Relaxed surfaces of Zr5Se8 (Cm)

Miller indices refer to the conventional cell with roughly a = 26.4 Å, b = 3.8 Å, c = 6.5 Å, beta = 93.4°. A slab's termination, or an adsorbate's site, needn't be the most stable one. Unless it was free, the lattice is the bulk crystal's, which may come from another functional.

A (100) slab (8 Se and 5 Zr atoms), relaxed in r2SCAN+rVV10 with the first 7 atoms held:
13
Lattice="3.7319 0 0 0 6.4602 0 0 0 24.6894" pbc="T T F"
Se 0 0.116 6.243
Se 1.866 3.283 6.305
Zr 1.866 5.5 7.804
Zr 0 2.231 7.957
Se 1.866 3.457 9.616
Se 0 6.4 9.621
Zr 1.866 1.259 10.938
Se 0 2.401 12.639
Se 1.866 5.558 12.661
Zr 0 0.208 14.329
Zr 1.866 3.452 14.36
Se 1.866 1.287 15.908
Se 0 4.521 15.936

A (100) slab with H added as an adsorbate (1 H, 16 Se and 10 Zr atoms), relaxed in r2SCAN+rVV10 with the first 14 atoms held:
27
Lattice="3.7319 6.4602 0 -3.7319 6.4602 0 0 0 24.6894" pbc="T T F"
Se 0 4.525 6.25
Se 0 10.985 6.25
Se -1.866 7.752 6.276
Se 1.866 7.752 6.276
Zr -1.866 3.456 7.826
Zr 1.866 3.456 7.826
Zr 0 0.212 7.853
Zr 0 6.672 7.853
Se 0 2.4 9.546
Se -1.866 5.566 9.519
Se 1.866 5.566 9.519
Se 0 8.86 9.546
Zr -1.866 7.719 11.251
Zr 1.866 7.719 11.251
Se -1.866 3.46 12.547
Se -0.011 6.342 12.526
Se 0.011 12.802 12.526
Se 1.866 3.412 12.696
Zr -0.098 2.133 14.186
Zr 0.098 8.593 14.186
Zr 1.866 5.606 14.329
Zr -1.866 5.435 14.354
Se 1.866 3.254 15.774
Se -1.866 3.251 15.888
Se 0.014 0.078 15.95
Se -0.014 6.538 15.95
H -1.866 9.564 17.239

A (100) slab with H added as an adsorbate (1 H, 16 Se and 10 Zr atoms), relaxed in r2SCAN+rVV10 with the first 14 atoms held:
27
Lattice="3.7319 6.4602 0 -3.7319 6.4602 0 0 0 24.6894" pbc="T T F"
Se 0 4.525 6.25
Se 0 10.985 6.25
Se -1.866 7.752 6.276
Se 1.866 7.752 6.276
Zr -1.866 3.456 7.826
Zr 1.866 3.456 7.826
Zr 0 0.212 7.853
Zr 0 6.672 7.853
Se 0 2.4 9.546
Se -1.866 5.566 9.519
Se 1.866 5.566 9.519
Se 0 8.86 9.546
Zr -1.866 7.719 11.251
Zr 1.866 7.719 11.251
Se -0.008 12.841 12.547
Se -1.883 3.428 12.637
Se 1.861 3.448 12.572
Se 0.007 6.371 12.551
Zr 0.011 2.19 14.202
Zr -0.039 8.622 14.224
Zr -1.872 5.534 14.349
Zr 1.883 5.456 14.384
Se 1.857 3.259 15.898
Se 0.004 6.537 15.94
Se -0.003 0.08 15.963
Se 1.717 9.81 16.031
H -0.649 2.639 16.225

A (100) slab with H added as an adsorbate (1 H, 16 Se and 10 Zr atoms), relaxed in r2SCAN+rVV10 with the first 14 atoms held:
27
Lattice="3.7319 6.4602 0 -3.7319 6.4602 0 0 0 24.6894" pbc="T T F"
Se 0 4.525 6.25
Se 0 10.985 6.25
Se -1.866 7.752 6.276
Se 1.866 7.752 6.276
Zr -1.866 3.456 7.826
Zr 1.866 3.456 7.826
Zr 0 0.212 7.853
Zr 0 6.672 7.853
Se 0 2.4 9.546
Se -1.866 5.566 9.519
Se 1.866 5.566 9.519
Se 0 8.86 9.546
Zr -1.866 7.719 11.251
Zr 1.866 7.719 11.251
Se 0.01 6.381 12.635
Se -0.01 12.842 12.635
Se -1.866 3.38 12.704
Se 1.866 3.407 12.678
Zr 0.057 2.143 14.387
H -1.866 7.582 14.368
Zr -0.057 8.603 14.387
Zr 1.866 5.415 14.495
Zr -1.866 5.494 14.494
Se 1.866 9.687 15.98
Se 1.866 3.295 16.065
Se 0.034 6.478 16.092
Se 3.698 6.478 16.092

A (100) slab with Cl added as an adsorbate (1 Cl, 16 Se and 10 Zr atoms), relaxed in r2SCAN+rVV10 with the first 14 atoms held:
27
Lattice="3.7319 6.4602 0 -3.7319 6.4602 0 0 0 24.6894" pbc="T T F"
Se 0 0.116 6.243
Se 0 6.576 6.243
Se -1.866 3.283 6.305
Se 1.866 3.283 6.305
Zr -1.866 5.5 7.804
Zr 1.866 5.5 7.804
Zr 0 2.231 7.957
Zr 0 8.692 7.957
Se -1.866 3.457 9.616
Se 1.866 3.457 9.616
Se 0 6.4 9.621
Se 0 12.861 9.621
Zr -1.866 7.719 10.938
Zr 1.866 7.719 10.938
Se 0 8.91 12.545
Se 0 2.201 12.77
Se -2.035 5.67 12.789
Se 2.035 5.67 12.789
Zr -1.854 3.467 14.242
Zr 1.854 3.467 14.242
Zr 0 6.672 14.175
Zr 0 0.21 15.163
Se 0 4.545 15.815
Se -1.603 7.906 15.894
Se 1.603 7.906 15.894
Se 0 10.674 15.934
Cl 0 0.222 17.664

A (100) slab with Cl added as an adsorbate (1 Cl, 16 Se and 10 Zr atoms), relaxed in r2SCAN+rVV10 with the first 14 atoms held:
27
Lattice="3.7319 6.4602 0 -3.7319 6.4602 0 0 0 24.6894" pbc="T T F"
Se 0 4.525 6.25
Se 0 10.985 6.25
Se -1.866 7.752 6.276
Se 1.866 7.752 6.276
Zr -1.866 3.456 7.826
Zr 1.866 3.456 7.826
Zr 0 0.212 7.853
Zr 0 6.672 7.853
Se 0 2.4 9.546
Se -1.866 5.566 9.519
Se 1.866 5.566 9.519
Se 0 8.86 9.546
Zr -1.866 7.719 11.251
Zr 1.866 7.719 11.251
Se -1.866 3.462 12.547
Se -0.016 6.333 12.526
Se 0.016 12.793 12.526
Se 1.866 3.403 12.714
Zr -0.111 2.12 14.189
Zr 0.111 8.58 14.189
Zr 1.866 5.615 14.336
Zr -1.866 5.418 14.379
Se 1.866 3.254 15.697
Se -1.866 3.238 15.9
Se 0.015 0.075 15.958
Se -0.015 6.536 15.958
Cl -1.866 9.509 17.895

A (100) slab with Cl added as an adsorbate (1 Cl, 16 Se and 10 Zr atoms), relaxed in r2SCAN+rVV10 with the first 14 atoms held:
27
Lattice="3.7319 6.4602 0 -3.7319 6.4602 0 0 0 24.6894" pbc="T T F"
Se 0 4.525 6.25
Se 0 10.985 6.25
Se -1.866 7.752 6.276
Se 1.866 7.752 6.276
Zr -1.866 3.456 7.826
Zr 1.866 3.456 7.826
Zr 0 0.212 7.853
Zr 0 6.672 7.853
Se 0 2.4 9.546
Se -1.866 5.566 9.519
Se 1.866 5.566 9.519
Se 0 8.86 9.546
Zr -1.866 7.719 11.251
Zr 1.866 7.719 11.251
Se -1.866 3.447 12.654
Se 1.866 3.445 12.651
Se 0.047 6.501 12.704
Se 3.685 6.501 12.704
Zr 0.057 2.289 14.301
Zr -1.866 5.63 14.345
Zr -0.057 8.75 14.301
Se -1.866 3.389 15.914
Se -1.866 9.663 16.085
Se -3.537 6.772 16.16
Se -0.194 6.772 16.16
Zr 1.866 5.568 16.933
Cl 1.866 5.512 19.263

A (100) slab (16 Se and 10 Zr atoms), relaxed in r2SCAN+rVV10 with the first 14 atoms held:
26
Lattice="3.7319 6.4602 0 -3.7319 6.4602 0 0 0 24.6894" pbc="T T F"
Se 0 0.116 6.243
Se 0 6.576 6.243
Se -1.866 3.283 6.305
Se 1.866 3.283 6.305
Zr -1.866 5.5 7.804
Zr 1.866 5.5 7.804
Zr 0 2.231 7.957
Zr 0 8.692 7.957
Se -1.866 3.457 9.616
Se 1.866 3.457 9.616
Se 0 6.4 9.621
Se 0 12.861 9.621
Zr -1.866 7.719 10.938
Zr 1.866 7.719 10.938
Se 0 2.398 12.647
Se 0 8.86 12.645
Se -1.867 5.56 12.666
Se 1.867 5.56 12.666
Zr 0 0.206 14.337
Zr 0 6.666 14.331
Zr -1.867 3.453 14.366
Zr 1.867 3.453 14.366
Se 0 4.521 15.939
Se -1.865 7.748 15.91
Se 1.865 7.748 15.91
Se 0 10.981 15.942

A (100) slab (8 Se and 5 Zr atoms), relaxed in RPBE with the first 7 atoms held:
13
Lattice="3.7352 0 0 0 6.4608 0 0 0 24.7225" pbc="T T F"
Se 0 0.108 6.196
Se 1.868 3.262 6.26
Zr 1.868 5.479 7.779
Zr 0 2.224 7.954
Se 1.868 3.457 9.639
Se 0 6.383 9.633
Zr 1.868 1.25 10.972
Se 0 2.409 12.733
Se 1.868 5.576 12.778
Zr 0 0.226 14.472
Zr 1.868 3.464 14.508
Se 1.868 1.302 16.091
Se 0 4.537 16.116

A (100) slab with H added as an adsorbate (1 H, 16 Se and 10 Zr atoms), relaxed in RPBE with the first 12 atoms held:
27
Lattice="3.7352 6.4608 0 -3.7352 6.4608 0 0 0 24.7225" pbc="T T F"
Se 0 4.542 6.199
Se -1.868 7.747 6.237
Se 1.868 7.747 6.237
Se 0 11.003 6.199
Zr -1.868 3.46 7.797
Zr 1.868 3.46 7.797
Zr 0 0.225 7.87
Zr 0 6.686 7.87
Se 0 2.433 9.578
Se -1.868 5.546 9.557
Se 1.868 5.546 9.557
Se 0 8.894 9.578
Zr -1.733 7.707 11.226
Zr 1.705 7.649 11.251
Se 0.008 12.87 12.633
Se -1.894 3.367 12.705
Se -0.053 6.275 12.715
Se 1.844 3.308 12.88
Zr -0.151 2.075 14.418
Zr 0.095 8.53 14.386
Zr -1.907 5.357 14.549
Zr 1.861 5.572 14.49
Se 1.851 3.206 15.977
Se 1.838 9.658 16.138
Se -0.008 0.017 16.173
Se -0.032 6.456 16.171
H -1.886 9.578 17.463

A (100) slab with H added as an adsorbate (1 H, 16 Se and 10 Zr atoms), relaxed in RPBE with the first 12 atoms held:
27
Lattice="3.7352 6.4608 0 -3.7352 6.4608 0 0 0 24.7225" pbc="T T F"
Se 0 4.542 6.199
Se -1.868 7.747 6.237
Se 1.868 7.747 6.237
Se 0 11.003 6.199
Zr -1.868 3.46 7.797
Zr 1.868 3.46 7.797
Zr 0 0.225 7.87
Zr 0 6.686 7.87
Se 0 2.433 9.578
Se -1.868 5.546 9.557
Se 1.868 5.546 9.557
Se 0 8.894 9.578
Zr -1.734 7.698 11.246
Zr 1.732 7.674 11.24
Se -1.864 3.362 12.736
Se -0.019 6.323 12.742
Se -3.726 6.451 12.654
Se 1.878 3.354 12.785
Zr -0.008 2.156 14.424
Zr 0.03 8.594 14.418
Zr 1.891 5.475 14.52
Zr -1.924 5.397 14.567
Se -0.01 6.468 16.134
Se 1.856 9.681 16.133
Se -0.009 0.03 16.183
Se -1.736 9.757 16.232
H 0.587 2.537 16.412

A (100) slab with H added as an adsorbate (1 H, 16 Se and 10 Zr atoms), relaxed in RPBE with the first 12 atoms held:
27
Lattice="3.7352 6.4608 0 -3.7352 6.4608 0 0 0 24.7225" pbc="T T F"
Se 0 4.542 6.199
Se -1.868 7.747 6.237
Se 1.868 7.747 6.237
Se 0 11.003 6.199
Zr -1.868 3.46 7.797
Zr 1.868 3.46 7.797
Zr 0 0.225 7.87
Zr 0 6.686 7.87
Se 0 2.433 9.578
Se -1.868 5.546 9.557
Se 1.868 5.546 9.557
Se 0 8.894 9.578
Zr -1.868 7.687 11.1
Zr 1.868 7.72 11.153
Se 0.013 6.417 12.724
Se -0.013 12.878 12.724
Se -1.868 3.302 12.829
Se 1.868 3.335 12.766
Zr 0.077 2.129 14.534
H -1.868 7.551 14.522
Zr -0.077 8.59 14.534
Zr 1.868 5.342 14.616
Zr -1.868 5.472 14.605
Se 0.046 6.436 16.235
Se 3.689 6.436 16.235
Se 1.868 9.659 16.15
Se 1.868 3.263 16.258

A (100) slab with Cl added as an adsorbate (1 Cl, 16 Se and 10 Zr atoms), relaxed in RPBE with the first 14 atoms held:
27
Lattice="3.7352 6.4608 0 -3.7352 6.4608 0 0 0 24.7225" pbc="T T F"
Se 0 0.108 6.196
Se 0 6.568 6.196
Se -1.868 3.262 6.26
Se 1.868 3.262 6.26
Zr -1.868 5.479 7.779
Zr 1.868 5.479 7.779
Zr 0 2.224 7.954
Zr 0 8.685 7.954
Se -1.868 3.457 9.639
Se 1.868 3.457 9.639
Se 0 6.383 9.633
Se 0 12.844 9.633
Zr -1.868 7.711 10.972
Zr 1.868 7.711 10.972
Se -0.001 2.401 12.743
Se -1.875 5.582 12.794
Se 1.873 5.582 12.792
Se 0 8.837 12.78
Zr -0.002 0.227 14.503
Zr -1.822 3.49 14.546
Zr 1.822 3.489 14.544
Zr -0.001 6.629 14.522
Se -1.867 7.765 16.1
Se 1.865 7.766 16.102
Se 0 10.985 16.122
Se 0.001 4.527 16.165
Cl 0.009 4.591 18.59

A (100) slab with Cl added as an adsorbate (1 Cl, 16 Se and 10 Zr atoms), relaxed in RPBE with the first 14 atoms held:
27
Lattice="3.7352 6.4608 0 -3.7352 6.4608 0 0 0 24.7225" pbc="T T F"
Se 0 0.108 6.196
Se 0 6.568 6.196
Se -1.868 3.262 6.26
Se 1.868 3.262 6.26
Zr -1.868 5.479 7.779
Zr 1.868 5.479 7.779
Zr 0 2.224 7.954
Zr 0 8.685 7.954
Se -1.868 3.457 9.639
Se 1.868 3.457 9.639
Se 0 6.383 9.633
Se 0 12.844 9.633
Zr -1.868 7.711 10.972
Zr 1.868 7.711 10.972
Se 0 8.905 12.651
Se 0 2.231 12.853
Se -2.041 5.691 12.926
Se 2.041 5.693 12.926
Zr 0 6.679 14.348
Zr -1.85 3.468 14.398
Zr 1.851 3.468 14.397
Zr 0.001 0.211 15.321
Se 0 4.542 16.013
Se -1.605 7.915 16.1
Se 1.607 7.914 16.1
Se 0.002 10.672 16.125
Cl 0.002 0.209 17.887

A (100) slab with Cl added as an adsorbate (1 Cl, 16 Se and 10 Zr atoms), relaxed in RPBE with the first 12 atoms held:
27
Lattice="3.7352 6.4608 0 -3.7352 6.4608 0 0 0 24.7225" pbc="T T F"
Se 0 4.542 6.199
Se -1.868 7.747 6.237
Se 1.868 7.747 6.237
Se 0 11.003 6.199
Zr -1.868 3.46 7.797
Zr 1.868 3.46 7.797
Zr 0 0.225 7.87
Zr 0 6.686 7.87
Se 0 2.433 9.578
Se -1.868 5.546 9.557
Se 1.868 5.546 9.557
Se 0 8.894 9.578
Zr -1.812 7.725 11.218
Zr 1.807 7.676 11.229
Se 0.023 12.833 12.638
Se -1.873 3.386 12.689
Se -0.033 6.319 12.669
Se 1.862 3.332 12.839
Zr -0.124 2.089 14.401
Zr 0.11 8.546 14.377
Zr 1.866 5.564 14.483
Zr -1.876 5.357 14.552
Se -1.866 9.674 15.916
Se 0.006 0.017 16.149
Se -0.012 6.473 16.147
Se 1.858 9.66 16.123
Cl -1.858 9.565 18.192

A (100) slab with Cl added as an adsorbate (1 Cl, 16 Se and 10 Zr atoms), relaxed in RPBE with the first 12 atoms held:
27
Lattice="3.7352 6.4608 0 -3.7352 6.4608 0 0 0 24.7225" pbc="T T F"
Se 0 4.542 6.199
Se -1.868 7.747 6.237
Se 1.868 7.747 6.237
Se 0 11.003 6.199
Zr -1.868 3.46 7.797
Zr 1.868 3.46 7.797
Zr 0 0.225 7.87
Zr 0 6.686 7.87
Se 0 2.433 9.578
Se -1.868 5.546 9.557
Se 1.868 5.546 9.557
Se 0 8.894 9.578
Zr -1.868 7.701 11.166
Zr 1.868 7.692 11.17
Se -3.704 6.486 12.741
Se -0.032 6.485 12.741
Se -1.867 3.362 12.77
Se 1.869 3.364 12.76
Zr -0.072 2.208 14.425
Zr 1.868 5.566 14.447
Zr 0.072 8.668 14.425
Se 1.868 3.323 16.048
Se 0.177 6.657 16.287
Se 3.559 6.657 16.287
Se 1.868 9.548 16.293
Zr -1.867 5.46 17.178
Cl -1.869 5.455 19.534

A (100) slab with N added as an adsorbate (1 N, 16 Se and 10 Zr atoms), relaxed in RPBE with the first 14 atoms held:
27
Lattice="3.7352 6.4608 0 -3.7352 6.4608 0 0 0 24.7225" pbc="T T F"
Se 0 0.108 6.196
Se 0 6.568 6.196
Se -1.868 3.262 6.26
Se 1.868 3.262 6.26
Zr -1.868 5.479 7.779
Zr 1.868 5.479 7.779
Zr 0 2.224 7.954
Zr 0 8.685 7.954
Se -1.868 3.457 9.639
Se 1.868 3.457 9.639
Se 0 6.383 9.633
Se 0 12.844 9.633
Zr -1.868 7.711 10.972
Zr 1.868 7.711 10.972
Se 0.025 2.33 12.759
Se -0.025 8.791 12.759
Se 1.868 5.583 12.872
Se -1.868 5.758 12.966
Zr -1.868 3.562 14.444
Zr 1.868 3.438 14.516
Zr 0.17 6.736 14.764
Zr 3.565 6.736 14.764
N 1.868 8.024 15.128
Se -0.059 4.394 16.149
Se 0.059 10.854 16.149
Se -1.868 7.788 16.215
Se 1.868 7.224 16.862

A (100) slab with N added as an adsorbate (1 N, 16 Se and 10 Zr atoms), relaxed in RPBE with the first 14 atoms held:
27
Lattice="3.7352 6.4608 0 -3.7352 6.4608 0 0 0 24.7225" pbc="T T F"
Se 0 0.108 6.196
Se 0 6.568 6.196
Se -1.868 3.262 6.26
Se 1.868 3.262 6.26
Zr -1.868 5.479 7.779
Zr 1.868 5.479 7.779
Zr 0 2.224 7.954
Zr 0 8.685 7.954
Se -1.868 3.457 9.639
Se 1.868 3.457 9.639
Se 0 6.383 9.633
Se 0 12.844 9.633
Zr -1.868 7.711 10.972
Zr 1.868 7.711 10.972
Se 0 2.445 12.342
Se 0 9.143 12.718
Se -1.92 6.06 13.448
Se 1.92 6.06 13.448
Zr 0 7.517 14.72
N 0 3.397 14.78
Zr 0 1.333 14.909
Zr -1.648 4.31 15.511
Zr 1.648 4.31 15.511
Se -1.701 8.384 16.598
Se 1.701 8.384 16.598
Se 0 11.951 16.757
Se 0 5.529 17.084

A (100) slab (16 Se and 10 Zr atoms), relaxed in RPBE with the first 14 atoms held:
26
Lattice="3.7352 6.4608 0 -3.7352 6.4608 0 0 0 24.7225" pbc="T T F"
Se 0 0.108 6.196
Se 0 6.568 6.196
Se -1.868 3.262 6.26
Se 1.868 3.262 6.26
Zr -1.868 5.479 7.779
Zr 1.868 5.479 7.779
Zr 0 2.224 7.954
Zr 0 8.685 7.954
Se -1.868 3.457 9.639
Se 1.868 3.457 9.639
Se 0 6.383 9.633
Se 0 12.844 9.633
Zr -1.868 7.711 10.972
Zr 1.868 7.711 10.972
Se 0 2.421 12.744
Se 0 8.888 12.743
Se -1.867 5.594 12.79
Se 1.867 5.594 12.79
Zr 0 0.243 14.487
Zr -1.866 3.488 14.522
Zr 1.866 3.488 14.522
Zr 0 6.708 14.484
Se 0 4.559 16.13
Se -1.868 7.784 16.101
Se 1.868 7.784 16.101
Se 0 11.015 16.131
